Relaxed surfaces of Ir4Ni12BAs5Ge10 (P1)

Miller indices refer to the conventional cell with roughly a = 10.8 Å, b = 6.8 Å, c = 6.8 Å, alpha = 118.8°, beta = 90.0°, gamma = 90.2°. A slab's termination, or an adsorbate's site, needn't be the most stable one. Unless it was free, the lattice is the bulk crystal's, which may come from another functional.

A (001) slab (10 As, 2 B, 20 Ge, 8 Ir and 24 Ni atoms), relaxed in r2SCAN with the first 24 atoms held:
64
Lattice="6.9538 0 0 0.1192 10.7163 0 0 0 25.2292" pbc="T T F"
Ir 3.001 0.104 10.897
Ni 6.465 2.737 10.964
Ni 2.992 5.309 10.961
Ir 6.474 7.967 10.955
Ni 2.444 2.711 11.288
Ni 5.921 5.329 11.283
Ir 2.342 8.084 11.321
Ir 6.209 10.693 11.409
B 0.907 9.448 12.027
As 4.451 3.752 12.057
As 1.005 4.299 12.075
Ge 4.47 9.047 12.119
As 2.658 1.01 13.111
As 6.189 1.679 13.134
Ge 2.721 6.404 13.118
As 6.161 6.959 13.163
Ni 1.212 8.071 13.834
Ni 1.258 2.705 13.906
Ni 4.718 5.289 13.893
Ni 0.769 10.587 13.855
Ni 4.808 10.715 13.89
Ni 4.202 2.628 14.194
Ni 0.726 5.372 14.198
Ni 4.236 8.017 14.26
As 6.248 0.931 7.115
As 2.781 1.711 7.14
As 2.864 7.088 7.158
Ge 6.336 6.365 7.336
Ni 1.356 0.081 8.084
Ni 4.857 2.604 8.056
Ni 1.455 5.417 8.084
Ni 4.17 0.08 8.222
Ni 0.721 2.547 8.248
Ni 4.897 8.021 8.173
Ni 4.208 5.462 8.293
Ni 0.802 7.992 8.347
Ge 2.791 3.675 8.942
Ge 6.261 4.288 8.954
Ge 2.837 9.068 8.979
Ge 6.336 9.758 9.001
Ge 0.965 1.098 10.142
Ge 4.571 1.63 10.083
Ge 1.02 6.324 10.11
Ge 4.399 6.95 10.154
Ge 2.709 4.242 15.043
Ge 6.281 9.167 15.01
Ge 2.686 9.628 14.963
Ge 6.198 3.788 15.083
Ge 4.412 1.185 16.122
Ge 0.995 6.91 16.133
Ge 4.482 6.209 16.166
Ge 0.957 1.748 16.251
Ir 3.084 8.044 16.89
Ni 2.999 2.844 17.002
Ni 6.507 5.231 16.987
Ir 6.441 10.708 16.953
Ir 2.524 0.014 17.104
Ni 2.422 5.271 17.123
Ir 5.867 8.026 17.091
Ni 5.871 2.786 17.159
B 4.515 9.684 17.279
Ge 1.037 8.978 17.899
As 0.985 3.685 18.11
As 4.454 4.382 18.117

A (010) slab (10 As, 2 B, 20 Ge, 8 Ir and 24 Ni atoms), relaxed in r2SCAN with the first 24 atoms held:
64
Lattice="6.8724 0 0 0.0644 10.7168 0 0 0 25.5069" pbc="T T F"
Ni 1.639 0.071 10.885
Ir 5.532 2.574 11.003
Ni 1.96 5.284 11.069
Ni 5.454 7.947 11.126
Ni 1.4 2.583 11.281
Ni 4.896 5.346 11.412
Ni 1.442 7.948 11.409
Ir 4.839 10.55 11.438
Ge 3.41 3.67 12.171
Ge 0.026 4.241 12.245
As 6.926 9.636 12.239
Ge 3.334 8.993 12.326
Ge 1.676 0.97 13.181
Ge 5.157 1.59 13.234
Ge 1.7 6.338 13.239
As 5.115 6.885 13.239
Ni 0.256 2.61 14.113
Ni 3.709 5.3 14.109
Ni 0.218 7.999 14.103
Ir 3.148 2.66 14.398
Ni 6.571 5.336 14.374
Ni 3.162 7.89 14.445
Ni 6.586 10.627 14.397
Ir 3.736 10.65 14.369
Ge 1.794 1.66 7.23
As 1.767 7.05 7.22
Ge 5.239 6.365 7.341
Ge 5.192 0.95 7.352
Ni 3.79 2.622 8.25
Ni 0.416 5.449 8.241
Ni 3.797 7.978 8.266
Ni 3.127 0.041 8.429
Ir 6.64 2.699 8.395
Ni 3.15 5.507 8.392
Ir 0.374 0.019 8.467
Ni 6.653 7.928 8.509
As 1.86 3.739 9.099
Ge 5.126 4.39 9.135
As 1.848 8.959 9.172
Ge 5.181 9.662 9.183
B 0.094 1.347 10.047
Ge 3.374 1.545 10.281
As 6.873 6.378 10.31
Ge 3.457 6.898 10.316
As 5.237 3.646 15.182
Ge 1.632 4.311 15.19
Ge 1.667 9.527 15.232
As 5.186 8.983 15.308
B 3.184 1.152 16.136
As 3.385 6.301 16.408
Ge 6.852 6.949 16.405
Ge 6.565 1.133 16.663
Ir 1.886 2.573 16.978
Ni 5.382 5.182 16.96
Ni 4.588 10.64 16.964
Ni 4.609 2.514 17.069
Ni 2.027 7.964 17.132
Ni 1.326 5.259 17.251
Ni 4.84 8.007 17.312
Ir 1.8 10.58 17.341
Ge 6.666 3.489 17.968
Ge 3.281 4.143 18.213
Ge 6.858 9.091 18.245
As 3.436 9.345 18.593

A (101) slab (10 As, 2 B, 20 Ge, 8 Ir and 24 Ni atoms), relaxed in r2SCAN with the first 28 atoms held:
64
Lattice="6.9538 0 0 -3.3188 12.2549 0 0 0 24.4556" pbc="T T F"
Ge 0.968 12.101 10.496
As -0.764 6.073 10.551
Ni 1.258 7.345 10.728
Ir 6.355 1.144 10.796
Ge -2.437 11.516 10.842
As 2.658 5.476 10.855
B 0.788 2.959 11.014
Ni 4.202 7.418 11.016
Ge 2.727 9.294 10.957
Ir 2.223 1.424 11.06
Ge 4.35 2.653 11.289
Ge -0.75 8.816 11.257
Ni 4.689 4.971 12.028
Ni 0.65 4.842 12.059
Ni -0.446 11.078 12.092
Ni 2.483 11.252 12.364
Ge 1.097 7.439 13.067
As 6.042 1.335 13.216
Ni 1.093 2.633 13.262
Ni 3.027 8.831 13.344
Ge 2.602 0.828 13.445
Ge 4.464 6.932 13.404
Ge 2.613 4.608 13.535
Ni -0.994 8.965 13.639
As -2.433 10.736 13.557
Ni 4.117 2.792 13.661
Ge -0.808 4.122 13.801
As 1.013 10.249 13.806
Ge 4.674 4.696 7.719
Ni -0.766 8.55 7.77
As -0.709 10.82 7.814
As 1.314 7.939 8.122
Ge 6.1 1.613 8.341
Ni -0.327 6.071 8.316
Ge 2.753 10.175 8.285
Ni 1.323 12.008 8.256
Ge 1.078 4.227 8.418
Ni -2.61 12.095 8.545
Ge 2.712 1.257 8.567
Ni 2.535 6.127 8.583
As 4.519 7.346 8.587
Ir 3.167 3.607 9.263
Ni -2.201 9.643 9.474
Ni 0.664 9.82 9.685
Ir -0.832 3.719 9.81
Ir -0.479 6.447 14.602
Ni 4.627 0.252 14.667
Ni 0.613 0.433 14.866
Ir 2.599 6.66 14.97
Ge 0.911 2.765 15.738
B 4.435 5.803 15.807
Ir 2.901 4.156 15.932
Ni 4.778 7.826 15.941
As 2.707 8.929 15.932
Ni -2.192 10.388 15.926
Ir 5.685 4.17 16.144
Ni 0.61 10.345 16.057
Ge 2.625 0.025 16.181
Ni 0.649 7.839 16.345
Ni 6.129 1.549 16.546
Ge 4.015 2.185 16.536
Ge 0.859 5.426 16.528
Ge 2.694 11.562 16.516
As -0.895 9.091 17.394

A (110) slab (10 As, 2 B, 20 Ge, 8 Ir and 24 Ni atoms), relaxed in r2SCAN with the first 28 atoms held:
64
Lattice="6.8724 0 0 -3.3292 12.3415 0 0 0 24.6542" pbc="T T F"
Ge 1.7 1.618 10.578
B 0.052 8.035 10.569
Ni 1.704 6.651 10.694
Ni 3.709 0.288 10.832
As 5.115 2.096 10.845
Ge 3.45 8.267 10.839
As 1.887 10.644 11.019
Ni 6.571 0.19 11.08
Ge 3.334 4.381 11.077
Ir 4.839 6.174 11.061
As 0.054 4.985 11.315
Ge -1.679 11.212 11.358
Ir -1.276 8.779 12.018
Ni 0.218 2.647 12.143
Ni 1.464 8.651 12.266
Ni 3.162 2.384 12.388
Ge 1.74 6.316 13.137
As 3.377 0.11 13.219
Ni 2.024 11.112 13.398
Ge -0.013 0.607 13.485
Ge -1.651 6.831 13.486
As 5.179 2.881 13.648
Ge 3.474 9.165 13.573
Ni -0.287 4.797 13.682
Ir 3.736 4.831 13.669
Ni -1.912 10.998 13.728
Ge 1.692 3.45 13.93
Ge 0.09 9.628 13.916
As -0.048 2.97 7.823
Ni -0.027 5.221 7.923
Ge -1.631 9.089 7.996
As 2.042 5.96 8.177
Ge 1.84 9.813 8.182
Ni 1.942 1.784 8.31
Ge 3.395 3.609 8.331
Ge 0.006 12.299 8.426
Ge 0.039 0.233 8.614
Ni 4.907 1.676 8.571
Ir 0.445 7.793 8.59
Ni 3.217 7.882 8.56
Ge -1.725 6.501 8.678
Ni 5.422 4.012 9.525
Ni 3.8 10.309 9.538
Ir -0.188 10.255 9.721
Ni 1.395 3.923 9.765
Ni 2.017 1.055 14.76
Ni 0.317 7.329 14.835
Ir 3.189 7.218 15.015
Ni 4.888 0.988 15.061
B 3.005 4.981 15.699
Ge 1.836 10.919 15.783
Ni 4.458 3.533 15.858
Ni 3.767 9.609 15.933
Ni -0.312 9.59 16.147
Ge 0.046 1.387 16.269
Ir 1.608 3.265 16.284
As -1.615 7.734 16.313
As -1.907 11.461 16.274
Ge -0.449 4.568 16.666
Ge 1.715 8.356 16.677
Ir 1.575 5.901 16.771
Ni 0.164 11.982 16.792
As 3.416 1.823 16.912
Ni 4.445 5.73 16.851
